Relaxed surfaces of DyNi4B (P6/mmm)

Miller indices refer to the conventional cell with roughly a = 5.0 Å, c = 7.0 Å. A slab's termination, or an adsorbate's site, needn't be the most stable one. Unless it was free, the lattice is the bulk crystal's, which may come from another functional.

A (0001) slab (4 B, 4 Dy and 16 Ni atoms), relaxed in RPBE with the first 9 atoms held:
24
Lattice="5.0275 0 0 -2.5137 4.3539 0 0 0 27.3084" pbc="T T F"
Dy 0 0 12.625
Ni 2.514 1.451 12.625
Ni 0 2.903 12.625
Ni 2.514 0 14.683
Ni -1.257 2.177 14.683
Ni 1.257 2.177 14.683
Dy 0 0 16.132
B 2.514 1.451 16.132
B 0 2.903 16.132
Ni 2.514 0 7.71
Ni -1.257 2.177 7.71
Ni 1.257 2.177 7.71
Dy 0 0 9.022
B 2.514 1.451 9.107
B 0 2.903 9.107
Ni 2.514 0 10.585
Ni -1.257 2.177 10.585
Ni 1.257 2.177 10.585
Ni 2.514 0 17.587
Ni -1.257 2.177 17.587
Ni 1.257 2.177 17.587
Dy 0 0 19.611
Ni 2.514 1.451 19.616
Ni 0 2.903 19.616

A (0001) slab with C added as an adsorbate (4 B, 1 C, 4 Dy and 16 Ni atoms), relaxed in RPBE with the first 18 atoms held:
25
Lattice="5.0275 0 0 -2.5137 4.3539 0 0 0 27.3084" pbc="T T F"
Ni 2.514 0 6.46
Ni -1.257 2.177 6.46
Ni 1.257 2.177 6.46
Dy 0 0 7.772
B 2.514 1.451 7.857
B 0 2.903 7.857
Ni 2.514 0 9.335
Ni -1.257 2.177 9.335
Ni 1.257 2.177 9.335
Dy 0 0 11.375
Ni 2.514 1.451 11.375
Ni 0 2.903 11.375
Ni 2.514 0 13.433
Ni -1.257 2.177 13.433
Ni 1.257 2.177 13.433
Dy 0 0 14.882
B 2.514 1.451 14.882
B 0 2.903 14.882
Ni 2.514 0 16.314
Ni -1.257 2.177 16.321
Ni 1.257 2.177 16.314
Ni 2.403 1.388 18.372
Ni 0.11 2.966 18.372
Dy 0 0 18.47
C -1.257 2.177 19.106

A (0001) slab with O added as an adsorbate (4 B, 4 Dy, 16 Ni and 1 O atoms), relaxed in RPBE with the first 18 atoms held:
25
Lattice="5.0275 0 0 -2.5137 4.3539 0 0 0 27.3084" pbc="T T F"
Ni 2.514 0 6.46
Ni -1.257 2.177 6.46
Ni 1.257 2.177 6.46
Dy 0 0 7.772
B 2.514 1.451 7.857
B 0 2.903 7.857
Ni 2.514 0 9.335
Ni -1.257 2.177 9.335
Ni 1.257 2.177 9.335
Dy 0 0 11.375
Ni 2.514 1.451 11.375
Ni 0 2.903 11.375
Ni 2.514 0 13.433
Ni -1.257 2.177 13.433
Ni 1.257 2.177 13.433
Dy 0 0 14.882
B 2.514 1.451 14.882
B 0 2.903 14.882
Ni -1.255 2.173 16.287
Ni 1.262 2.161 16.341
Ni 0.011 4.342 16.341
Ni 2.56 1.444 18.347
Ni -0.017 2.859 18.347
Dy -0.015 0.026 18.567
O -1.011 1.75 19.514

A (0001) slab with O added as an adsorbate (4 B, 4 Dy, 16 Ni and 1 O atoms), relaxed in RPBE with the first 18 atoms held:
25
Lattice="5.0275 0 0 -2.5137 4.3539 0 0 0 27.3084" pbc="T T F"
Ni 2.514 0 6.46
Ni -1.257 2.177 6.46
Ni 1.257 2.177 6.46
Dy 0 0 7.772
B 2.514 1.451 7.857
B 0 2.903 7.857
Ni 2.514 0 9.335
Ni -1.257 2.177 9.335
Ni 1.257 2.177 9.335
Dy 0 0 11.375
Ni 2.514 1.451 11.375
Ni 0 2.903 11.375
Ni 2.514 0 13.433
Ni -1.257 2.177 13.433
Ni 1.257 2.177 13.433
Dy 0 0 14.882
B 2.514 1.451 14.882
B 0 2.903 14.882
Ni 2.514 0 16.327
Ni -1.257 2.177 16.293
Ni 1.257 2.177 16.327
Ni 2.503 1.445 18.327
Ni 0.011 2.909 18.327
Dy 0 0 18.652
O -1.257 2.177 19.491

A (0001) slab with H added as an adsorbate (4 B, 4 Dy, 1 H and 16 Ni atoms), relaxed in RPBE with the first 18 atoms held:
25
Lattice="5.0275 0 0 -2.5137 4.3539 0 0 0 27.3084" pbc="T T F"
Ni 2.514 0 6.46
Ni -1.257 2.177 6.46
Ni 1.257 2.177 6.46
Dy 0 0 7.772
B 2.514 1.451 7.857
B 0 2.903 7.857
Ni 2.514 0 9.335
Ni -1.257 2.177 9.335
Ni 1.257 2.177 9.335
Dy 0 0 11.375
Ni 2.514 1.451 11.375
Ni 0 2.903 11.375
Ni 2.514 0 13.433
Ni -1.257 2.177 13.433
Ni 1.257 2.177 13.433
Dy 0 0 14.882
B 2.514 1.451 14.882
B 0 2.903 14.882
Ni -1.257 2.177 16.298
Ni 2.514 0 16.359
Ni 1.257 2.177 16.359
Dy 0 0 18.364
Ni 2.621 1.513 18.378
Ni -0.107 2.841 18.378
H -1.257 2.177 19.41

A (0001) slab with H added as an adsorbate (4 B, 4 Dy, 1 H and 16 Ni atoms), relaxed in RPBE with the first 18 atoms held:
25
Lattice="5.0275 0 0 -2.5137 4.3539 0 0 0 27.3084" pbc="T T F"
Ni 2.514 0 6.46
Ni -1.257 2.177 6.46
Ni 1.257 2.177 6.46
Dy 0 0 7.772
B 2.514 1.451 7.857
B 0 2.903 7.857
Ni 2.514 0 9.335
Ni -1.257 2.177 9.335
Ni 1.257 2.177 9.335
Dy 0 0 11.375
Ni 2.514 1.451 11.375
Ni 0 2.903 11.375
Ni 2.514 0 13.433
Ni -1.257 2.177 13.433
Ni 1.257 2.177 13.433
Dy 0 0 14.882
B 2.514 1.451 14.882
B 0 2.903 14.882
Ni 2.514 0.001 16.332
Ni 1.258 2.176 16.332
Ni 3.77 2.176 16.332
Ni 2.514 1.451 18.338
Dy 0 0 18.428
Ni 0 2.903 18.391
H 0 2.903 19.898

A (0001) slab with CH3 added as an adsorbate (4 B, 1 C, 4 Dy, 3 H and 16 Ni atoms), relaxed in RPBE with the first 18 atoms held:
28
Lattice="5.0275 0 0 -2.5137 4.3539 0 0 0 27.3084" pbc="T T F"
Ni 2.514 0 6.46
Ni -1.257 2.177 6.46
Ni 1.257 2.177 6.46
Dy 0 0 7.772
B 2.514 1.451 7.857
B 0 2.903 7.857
Ni 2.514 0 9.335
Ni -1.257 2.177 9.335
Ni 1.257 2.177 9.335
Dy 0 0 11.375
Ni 2.514 1.451 11.375
Ni 0 2.903 11.375
Ni 2.514 0 13.433
Ni -1.257 2.177 13.433
Ni 1.257 2.177 13.433
Dy 0 0 14.882
B 2.514 1.451 14.882
B 0 2.903 14.882
Ni 1.258 2.177 16.315
Ni 2.516 0.005 16.364
Ni -1.258 2.181 16.374
Dy 2.482 4.33 18.278
Ni 2.396 1.467 18.412
Ni 0.16 2.851 18.42
C 1.39 2.463 20.03
H 2.176 1.629 20.193
H 1.855 3.336 20.549
H 0.59 2.154 20.728

A (0001) slab with CH3 added as an adsorbate (4 B, 1 C, 4 Dy, 3 H and 16 Ni atoms), relaxed in RPBE with the first 18 atoms held:
28
Lattice="5.0275 0 0 -2.5137 4.3539 0 0 0 27.3084" pbc="T T F"
Ni 2.514 0 6.46
Ni -1.257 2.177 6.46
Ni 1.257 2.177 6.46
Dy 0 0 7.772
B 2.514 1.451 7.857
B 0 2.903 7.857
Ni 2.514 0 9.335
Ni -1.257 2.177 9.335
Ni 1.257 2.177 9.335
Dy 0 0 11.375
Ni 2.514 1.451 11.375
Ni 0 2.903 11.375
Ni 2.514 0 13.433
Ni -1.257 2.177 13.433
Ni 1.257 2.177 13.433
Dy 0 0 14.882
B 2.514 1.451 14.882
B 0 2.903 14.882
Ni -1.257 2.177 16.316
Ni 1.255 2.177 16.368
Ni -0.001 4.352 16.368
Dy 2.493 4.342 18.29
Ni 2.653 1.532 18.417
Ni -0.091 2.85 18.406
C 3.731 2.154 20.051
H -0.297 2.731 20.167
H 3.917 1.257 20.678
H 3.048 2.764 20.678

A (0001) slab with CH3 added as an adsorbate (4 B, 1 C, 4 Dy, 3 H and 16 Ni atoms), relaxed in RPBE with the first 18 atoms held:
28
Lattice="5.0275 0 0 -2.5137 4.3539 0 0 0 27.3084" pbc="T T F"
Ni 2.514 0 6.46
Ni -1.257 2.177 6.46
Ni 1.257 2.177 6.46
Dy 0 0 7.772
B 2.514 1.451 7.857
B 0 2.903 7.857
Ni 2.514 0 9.335
Ni -1.257 2.177 9.335
Ni 1.257 2.177 9.335
Dy 0 0 11.375
Ni 2.514 1.451 11.375
Ni 0 2.903 11.375
Ni 2.514 0 13.433
Ni -1.257 2.177 13.433
Ni 1.257 2.177 13.433
Dy 0 0 14.882
B 2.514 1.451 14.882
B 0 2.903 14.882
Ni 1.256 2.18 16.323
Ni 0.003 4.352 16.33
Ni -1.251 2.181 16.367
Ni 2.442 1.425 18.313
Dy 2.461 4.326 18.331
Ni 0.114 2.948 18.477
C 0.7 3.24 20.367
H 1.542 3.919 20.646
H 0.947 2.287 20.865
H -0.159 3.669 20.912
